Relaxed structures: amorphous Al56Ti29Sc15 oxide

A learned potential made each cell by melting and quenching, and DFT then relaxed it at 0 K.

A cell of the glass, with its volume free (Al22O64Sc6Ti11), relaxed in r2SCAN+rVV10:
103
Lattice="10.5968 0 0 0 10.5968 0 0 0 10.5968" pbc="T T T"
O 7.068 1.427 0.098
O 4.181 3.628 0.238
O 1.966 7.362 0.191
O 10.3 5.199 0.372
O 3.275 0.46 0.534
O 1.27 2.729 0.499
Ti 6.053 3.26 0.779
Ti 9.996 9.465 0.838
Sc 9.95 3.375 0.977
Al 2.669 3.552 1.171
O 7.941 3.768 1.313
O 2.241 5.212 1.329
O 7.555 6.667 1.255
O 5.267 1.655 1.436
O 6.027 9.874 1.583
O 8.994 0.202 1.736
Al 7.194 0.601 1.67
Ti 5.733 6.436 1.66
O 1.005 9.319 1.721
Al 2.562 6.858 1.807
Al 3.737 1.117 2.116
O 5.694 4.678 2.078
O 4.138 7.53 2.147
O 9.528 8.202 2.364
O 2.986 2.593 2.614
Al 5.024 8.992 2.879
O 7.422 1.635 3.022
Al 8.072 7.418 2.99
O 6.319 7.705 3.03
Al 8.08 4.192 3.05
O 3.677 10.269 3.052
O 9.732 3.379 3.198
O 1.658 7.223 3.21
Al 0.418 8.53 3.405
Sc 9.345 1.052 3.733
O 8.2 5.815 3.734
O 1.82 4.262 3.994
O 4.922 2.044 4.211
O 0.048 10.107 4.242
Al 6.656 2.122 4.528
Ti 3.443 3.367 4.463
O 7.117 3.815 4.489
Al 0.32 3.581 4.621
O 5.324 9.428 4.64
O 8.159 8.323 4.693
Sc 3.938 0.318 4.976
O 0.221 1.881 4.986
Sc 1.679 6.15 4.961
O 0.253 7.627 5.08
O 8.021 1.287 5.338
O 4.005 4.894 5.25
Al 7.297 5.393 5.422
Al 6.554 8.475 5.397
O 6.057 6.771 5.652
Al 0.684 0.294 5.754
O 2.875 2.222 5.757
Al 9.312 7.644 5.821
O 0.37 4.823 5.899
O 2.29 10.112 6.031
O 3.011 7.207 6.115
O 8.696 6.082 6.325
Al 4.503 6.221 6.307
O 4.966 0.892 6.566
Al 8.962 1.642 6.774
O 6.586 4.469 6.854
O 6.947 9.384 6.927
O 9.138 3.377 6.995
Al 2.777 8.709 7.033
O 10.198 0.486 7.111
Al 9.82 5.038 7.28
O 9.45 8.384 7.435
Ti 3.578 1.946 7.602
O 4.429 8.899 7.645
Al 5.546 10.332 7.725
O 4.277 3.543 7.892
O 7.659 1.655 8.058
Ti 7.464 3.689 8.113
O 4.673 6.288 8.084
O 0.311 6.154 8.402
O 1.711 8.676 8.428
O 2.037 1.746 8.489
Al 0.149 7.932 8.53
Ti 7.947 8.945 8.502
O 8.639 4.946 8.769
O 4.669 0.92 8.93
O 7.195 7.39 9.088
Ti 5.251 7.804 9.187
Ti 4.394 4.738 9.262
O 2.551 4.884 9.302
O 6.254 9.656 9.258
Al 8.374 1.175 9.585
O 6.296 3.927 9.65
O 8.715 10.072 9.725
Al 0.85 1.603 9.761
O 9.743 2.207 9.882
Ti 1.285 5.794 10.137
O 9.898 7.929 10.112
O 0.583 10.529 10.238
Sc 8.653 6.267 10.269
O 4.232 8.928 10.294
Ti 5.058 0.107 10.53
O 5.072 6.385 10.483
Sc 2.216 9.402 10.524

A cell of the glass, with its volume free (Al21O61Sc5Ti11), relaxed in r2SCAN+rVV10:
98
Lattice="10.2997 0 0 0 10.2997 0 0 0 10.2997" pbc="T T T"
O 8.814 4.758 0.035
Al 2.08 6.739 0.061
Al 1.055 0.211 0.225
Ti 4.828 4.593 0.189
O 2.818 5.142 0.232
Ti 6.492 7.538 0.193
O 5.469 1.08 0.252
O 10.005 9.312 0.36
O 6.356 3.497 0.511
O 8.32 7.41 0.608
O 2.726 0.072 1.028
O 10.267 1.481 1.16
Al 9.656 5.856 1.175
Al 3.971 8.837 1.344
O 0.554 4.341 1.378
Al 6.505 1.846 1.527
O 2.871 2.538 1.496
O 2.614 7.654 1.504
O 5.638 7.795 1.709
Ti 2.342 4.273 1.755
Al 9.269 8.612 1.826
O 7.565 0.319 1.896
O 4.346 4.605 1.982
O 0.06 7.23 2.207
Al 3.616 1.101 2.48
Ti 9.159 1.149 2.575
O 7.859 2.711 2.578
O 4.541 9.848 2.683
O 5.184 2.093 2.754
O 8.769 5.464 2.752
O 10.084 9.833 2.931
Al 1.599 7.347 3.098
O 8.129 8.141 3.141
O 2.029 5.57 3.178
Sc 6.424 9.142 3.278
Al 4.929 3.693 3.373
Al 7.764 4.248 3.423
O 6.162 4.897 3.744
Al 9.09 6.846 3.824
O 2.356 8.722 4.014
O 2.792 1.329 4.055
O 10.124 1.749 4.09
Sc 1.087 0.078 4.45
O 5.295 7.663 4.495
O 7.212 0.129 4.599
O 0.388 7.12 4.617
O 3.898 4.313 4.651
Al 2.337 5.125 4.832
Al 5.013 5.907 4.856
O 8.282 4.231 5.114
Ti 3.849 8.624 5.162
O 3.23 6.553 5.396
O 8.384 6.826 5.55
Sc 9.667 2.888 5.575
O 4.747 10.204 5.559
Al 3.583 1.299 5.694
O 5.238 2.378 5.7
O 1.124 4.162 5.653
Ti 6.489 0.972 5.93
O 0.04 9.452 6.121
O 2.203 0.226 6.255
Al 7.623 5.378 6.31
Ti 9.969 7.693 6.314
O 8.146 1.846 6.388
O 5.819 5.394 6.355
O 3.216 2.487 7.015
O 3.584 8.298 6.972
O 0.484 2.1 7.057
Ti 4.796 3.741 7.117
O 0.941 6.572 7.166
Al 2.763 6.681 7.237
Ti 1.738 3.611 7.328
O 3.171 4.931 7.312
Ti 0.895 0.331 7.581
O 6.628 0.507 7.807
O 8.471 5.102 7.832
O 6.363 3.475 7.91
Al 8.216 1.26 8.028
O 9.215 7.597 8.1
O 9.402 0.037 8.378
O 4.095 0.288 8.486
Al 10.021 5.93 8.499
O 0.649 4.306 8.615
Al 3.356 8.955 8.628
O 2.888 7.22 8.937
O 1.653 9.549 8.907
O 4.203 3.471 9.171
Al 5.714 10.193 9.249
O 8.466 2.468 9.272
Ti 7.494 4.066 9.315
Al 8.92 8.834 9.324
O 1.422 1.655 9.383
O 7.136 9.076 9.54
Sc 3.51 1.673 9.79
O 6.002 5.848 9.767
O 4.683 8.735 9.946
O 0.39 6.494 10.065
Sc 10.265 3.079 10.168

A cell of the glass, with its volume free (Al20O61Sc6Ti11), relaxed in r2SCAN+rVV10:
98
Lattice="10.2248 0 0 0 10.2248 0 0 0 10.2248" pbc="T T T"
O 1.002 0.61 0.005
O 3.598 7.274 0.013
Sc 1.5 4.529 0.074
Sc 5.803 0.042 0.549
Al 2.566 1.229 0.534
Al 6.456 2.949 0.587
O 8.335 2.376 0.832
O 7.913 9.643 0.877
Al 0.268 9.548 1.065
O 6.96 4.496 1.218
O 3.719 4.832 1.203
O 0.838 3.354 1.509
O 1.454 6.199 1.534
O 7.857 6.737 1.499
Ti 2.773 7.442 1.497
Ti 9.808 6.394 1.678
O 5.676 1.866 1.787
O 1.942 9.077 1.78
O 9.747 8.175 2.024
O 5.81 9.051 2.175
O 2.599 1.554 2.289
Ti 7.678 8.406 2.339
Sc 9.434 2.415 2.422
O 0.086 0.524 2.518
O 9.356 4.986 2.848
Al 1.862 3.036 2.917
Al 4.098 5.176 2.876
Sc 7.264 5.243 3.036
O 3.91 6.978 2.958
Al 4.86 8.44 3.546
Ti 1.632 10.126 3.47
Ti 5.946 2.185 3.559
O 5.459 4.334 3.636
O 2.707 4.413 3.626
O 6.425 7.044 3.553
O 7.761 2.78 3.8
O 3.56 9.712 3.873
O 0.438 3.101 4.058
O 8.27 8.712 4.069
O 6.188 0.627 4.4
O 4.35 2.353 4.625
Al 9.704 4.748 4.637
O 0.653 9.015 4.629
O 1.948 1.132 4.912
O 8.26 5.844 4.907
O 0.808 5.922 5.039
Al 3.685 0.782 5.127
O 5.386 8.429 5.247
Al 2.308 5 5.261
Ti 7.226 7.342 5.254
O 9.343 1.074 5.451
Al 9.207 9.517 5.481
Al 4.859 3.831 5.563
O 2.878 7.652 5.642
Al 0.643 2.157 5.731
Al 7.939 2.337 5.65
O 3.997 5.407 5.7
O 6.52 3.542 6.034
Ti 1.18 7.614 5.958
O 9.333 3.527 6.061
Al 6.222 10.093 6.054
O 1.768 3.631 6.172
Al 4.485 7.109 6.215
O 7.592 8.972 6.334
O 4.479 0.245 6.675
O 6.245 6.652 6.711
O 7.034 1.277 6.811
O 10.015 8.652 6.933
O 4.125 3.068 7.136
O 1.116 1.58 7.457
O 1.23 6.728 7.61
Al 9.434 4.174 7.702
O 8.93 5.808 7.719
O 4.451 7.887 7.816
Sc 5.973 2.695 7.859
Ti 2.369 3.108 7.954
O 2.159 9.489 8.058
Al 6.242 7.629 8.285
Ti 3.855 9.547 8.304
Ti 9.917 7.207 8.393
Al 0.619 0.136 8.518
O 8.092 3.455 8.591
O 0.645 3.878 8.62
O 9.024 0.5 8.672
O 2.982 4.954 8.742
O 7.981 7.612 8.879
O 6.245 9.315 8.981
Al 8.323 1.899 9.39
O 5.915 6.352 9.448
Al 8.172 9.284 9.364
O 5.465 3.817 9.534
O 6.56 1.584 9.569
O 10.108 8.734 9.64
O 2.691 2.621 9.699
Ti 4.374 5.336 9.786
Sc 7.689 5.562 9.807
O 3.886 0.184 10.045
O 9.804 5.864 10.132

A cell of the glass, with its volume free (Al22O64Sc6Ti11), relaxed in r2SCAN+rVV10:
103
Lattice="10.4219 0 0 0 10.4219 0 0 0 10.4219" pbc="T T T"
Ti 5.238 8.365 0.019
O 1.275 8.085 0.083
O 2.656 5.348 0.222
Sc 4.479 1.134 0.322
Ti 1.994 9.803 0.319
O 0.282 0.168 0.369
O 6.488 1.76 0.548
O 8.772 3.529 0.544
Al 6.906 3.57 0.497
O 5.406 4.637 0.501
Al 9.781 1.931 0.56
O 7.028 9.527 0.805
Al 10.096 7.249 0.892
O 3.91 9.461 0.864
O 2.701 1.131 1.254
O 5.98 7.349 1.257
O 8.739 0.724 1.517
O 9.47 8.864 1.672
Al 7.589 8.042 1.821
Al 7.021 0.59 1.9
Al 2.107 5.507 1.925
O 8.6 6.597 1.93
O 0.306 1.894 2.164
O 0.651 6.417 2.216
Al 10.359 0.049 2.264
Al 5.104 4.841 2.314
O 5.224 0.735 2.365
O 4.276 3.21 2.441
O 6.689 3.764 2.393
Al 2.692 2.427 2.454
O 1.594 9.524 2.54
O 1.756 3.92 2.595
O 3.668 5.995 2.565
Sc 3.553 10.083 2.891
Al 5.635 2.325 3.243
Al 0.267 3.232 3.257
O 9.504 4.433 3.427
Al 9.58 6.246 3.408
O 7.244 1.417 3.481
O 7.361 8.853 3.459
O 4.643 8.539 3.664
O 3.019 1.376 3.832
O 10.12 10.259 3.988
O 5.44 5.335 4.077
Sc 7.62 4.197 4.195
Ti 3.958 6.911 4.234
Al 1.102 8.847 4.205
O 10.044 7.774 4.336
Al 8.893 9.118 4.337
O 2.311 7.477 4.387
O 8.158 6.085 4.617
Al 6.023 8.954 4.687
O 0.676 2.542 4.8
O 5.859 2.949 4.927
O 5.508 0.035 5.419
Sc 7.267 1.311 5.468
Sc 2.194 1.435 5.607
O 8.546 2.93 5.639
Al 4.996 4.435 5.599
O 1.845 9.823 5.557
O 5.969 7.628 5.794
O 8.156 9.748 5.81
O 3.344 3.755 5.891
O 3.971 6.122 6.046
Al 7.296 6.559 6.019
O 0.737 4.878 6.078
Ti 10.272 3.266 6.308
O 6.624 4.955 6.586
Ti 2.406 5.076 6.784
Ti 4.859 0.165 7.235
O 3.506 1.278 7.175
O 6.507 1.32 7.324
O 0.885 1.984 7.25
O 8.282 7.327 7.274
O 4.031 8.915 7.299
Al 8.771 9.074 7.323
Sc 1.865 9.11 7.455
O 2.206 6.909 7.824
Ti 4.418 7.085 7.843
O 10.416 9.189 7.751
O 9.258 3.865 7.904
Al 7.484 4.227 7.971
O 2 4.101 8.307
O 4.35 5.278 8.315
O 7.818 9.704 8.667
Ti 1.955 2.358 8.79
O 6.045 7.548 8.841
Al 7.751 7.083 8.951
O 2.29 0.104 9.131
Ti 7.003 1.145 9.061
O 6.759 3.109 9.067
O 5.337 0.079 9.198
O 7.928 5.384 9.272
O 8.799 1.224 9.567
Ti 9.746 4.407 9.627
Al 2.005 6.694 9.623
O 3.741 7.525 9.628
O 3.638 2.718 9.71
Al 4.017 4.465 9.838
O 0.553 2.85 9.942
O 0.225 5.921 9.964
O 8.853 7.871 10.039
Ti 8.904 9.802 10.337

A cell of the glass, with its volume free (Al21O61Sc5Ti11), relaxed in r2SCAN+rVV10:
98
Lattice="10.2646 0 0 0 10.2646 0 0 0 10.2646" pbc="T T T"
Ti 3.836 1.374 0.073
Al 7.201 1.367 0.053
O 9.287 5.002 0.198
O 1.526 4.738 0.455
O 7.373 7.111 0.463
Al 7.607 5.214 0.736
O 8.755 1.676 0.795
Al 2.634 6.272 0.79
O 0.061 9.533 0.778
O 5.741 1.775 0.995
Sc 4.885 4.187 1.101
O 3.425 2.739 1.229
O 0.77 2.217 1.308
O 3.539 8.018 1.323
Al 0.047 5.549 1.542
O 1.189 6.845 1.745
Al 1.977 3.498 1.878
Al 9.443 2.798 2.021
O 6.195 5.544 1.967
O 8.33 8.89 2.001
O 8.043 3.913 2.137
Ti 7.245 7.491 2.247
O 3.16 5.009 2.3
Sc 0.147 8.347 2.435
O 9.044 6.486 2.536
Al 5.431 1.551 2.731
O 0.405 4.195 2.658
O 4.053 0.43 2.988
Ti 3.622 8.729 3.031
O 5.437 3.274 3.17
Al 6.868 4.5 3.309
O 5.843 8.341 3.346
O 1.887 8.872 3.408
O 6.852 0.891 3.642
O 9.549 2.165 3.724
O 2.207 2.64 3.753
Al 3.364 5.406 3.985
O 3.792 7.097 4.034
O 7.176 6.24 4.066
Al 8.926 6.56 4.44
O 9.827 8.076 4.374
Al 5.529 6.891 4.49
Ti 0.685 3.573 4.554
Ti 2.839 1.052 4.689
Ti 8.071 1.759 4.671
O 4.968 5.089 4.774
O 7.27 3.446 4.853
O 1.29 0.34 5.011
O 9.708 5.037 4.987
O 2.102 4.905 5.099
O 4.918 1.676 5.222
Al 5.471 3.397 5.156
O 3.815 9.49 5.228
Al 0.836 8.899 5.275
Sc 5.828 9.983 5.273
O 7.918 0.559 6.05
O 5.704 7.84 5.992
O 0.375 2.799 6.109
O 1.911 7.686 6.097
O 8.379 6.702 6.262
O 2.899 1.651 6.543
Al 9.32 5.307 6.696
Ti 3.587 8.293 6.741
Al 2.133 5.483 6.784
O 10.138 9.144 6.78
O 5.511 3.336 6.963
Al 6.966 7.218 7.124
Al 4.596 1.752 7.168
O 3.602 6.324 7.224
O 5.329 0.119 7.296
Al 1.593 2.444 7.361
Al 8.702 9.905 7.377
O 0.513 5.885 7.52
O 2.108 4.05 7.807
O 8.659 4.178 7.823
O 7.375 8.768 7.852
O 6.291 5.839 7.97
O 2.594 9.215 7.968
Sc 0.787 7.893 8.107
Ti 6.897 3.754 8.243
Al 4.695 6.237 8.623
O 4.772 8.026 8.61
O 7.085 2.036 8.7
Al 5.895 9.462 8.749
O 0.687 2.192 8.849
O 4.063 2.169 8.829
O 9.31 0.086 8.979
Sc 0.431 4.271 9.114
O 9.508 7.635 9.288
O 2.136 7.329 9.596
Ti 3.135 8.907 9.821
O 6.523 4.217 10.005
O 4.648 10.003 9.976
O 4.098 5.6 10.132
O 7.047 9.888 10.067
Ti 8.656 8.848 10.243
O 2.252 0.282 10.261
Ti 0.248 0.961 10.26

A cell of the glass, with its volume free (Al22O64Sc6Ti11), relaxed in r2SCAN+rVV10:
103
Lattice="10.4342 0 0 0 10.4342 0 0 0 10.4342" pbc="T T T"
O 6.879 0.755 0.063
O 8.908 9.205 0.132
Al 7.158 9.527 0.281
Ti 7.283 5.011 0.467
O 8.442 6.577 0.472
O 0.84 2.922 0.706
Sc 0.028 6.404 0.666
O 3.894 7.117 0.727
Al 7.861 2.051 0.891
O 9.532 1.223 1.119
O 8.561 3.858 1.208
O 1.657 5.359 1.195
O 3.327 10.28 1.209
Al 4.659 5.538 1.335
O 4.097 3.776 1.405
Ti 4.349 8.772 1.443
O 6.229 8.839 1.704
O 6.347 5.515 1.921
Ti 9.737 9.736 1.851
Al 0.578 1.946 2.144
O 10.253 7.902 2.179
O 7.347 2.201 2.584
O 2.305 1.921 2.704
O 0.591 0.217 2.844
Al 2.16 5.537 2.883
O 3.874 5.911 2.892
O 8.339 9.841 2.853
Al 3.626 3.105 3.005
Al 8.651 3.638 3.012
Ti 3.279 0.418 3.131
O 4.71 1.483 3.089
O 3.82 8.838 3.127
O 9.593 5.302 3.195
Al 6.979 8.709 3.409
O 10.05 2.583 3.511
Ti 9.922 6.933 3.771
Al 6.206 2.39 3.919
O 2.273 4.084 3.873
O 1.428 6.718 3.943
O 8.225 7.572 4.125
O 4.881 3.623 4.214
O 7.534 3.711 4.422
Ti 9.984 0.725 4.533
Sc 4.931 5.617 4.516
O 5.897 7.39 4.522
O 6.096 9.824 4.474
O 3.089 0.089 4.951
O 10.325 9.468 5.003
Sc 4.217 8.667 5.168
O 8.386 1.005 5.352
Sc 1.32 3.422 5.533
O 0.867 1.422 5.648
O 5.858 1.748 5.611
O 3.599 6.59 5.602
Al 1.8 6.92 5.676
Al 7.26 7.288 5.716
Al 8.282 3.929 5.943
O 10.351 7.067 5.894
Ti 6.904 0.128 5.991
O 7.888 5.678 6.24
O 9.974 4.011 6.257
O 2.282 8.543 6.267
O 7.912 8.835 6.32
Ti 1.808 10.326 6.434
Al 4.888 2.914 6.506
Al 9.667 8.643 6.492
O 3.08 2.97 6.584
O 5.019 4.726 6.776
O 1.713 5.443 6.786
O 5.09 9.39 6.895
O 6.141 7 7.245
O 7.286 3.462 7.316
Al 3.406 5.361 7.439
O 0.208 9.793 7.449
Al 6.615 5.218 7.516
Sc 10.15 5.635 7.498
O 7.081 0.512 7.802
O 2.65 0.566 7.92
O 9.357 7.603 8.23
Ti 5.174 8.243 8.195
Al 2.731 2.393 8.27
O 5.114 2.538 8.275
O 3.704 6.887 8.328
Ti 7.14 2.026 8.683
O 1.051 2.755 8.697
O 7.56 5.539 8.943
O 3.069 4.268 8.975
O 8.837 2.138 9.322
Al 8.009 7.21 9.3
Sc 0.031 9.139 9.268
O 0.271 5.295 9.387
O 6.638 8.365 9.459
O 3.816 9.113 9.568
Al 2.935 7.542 9.742
Al 2.861 0.24 9.883
Al 0.061 1.834 9.913
O 3.375 1.926 9.946
Ti 4.707 3.356 10.022
Al 1.469 4.128 10
O 1.257 7.777 10.029
O 1.039 0.256 10.067
O 5.279 5.159 10.08
O 6.59 3.132 10.339
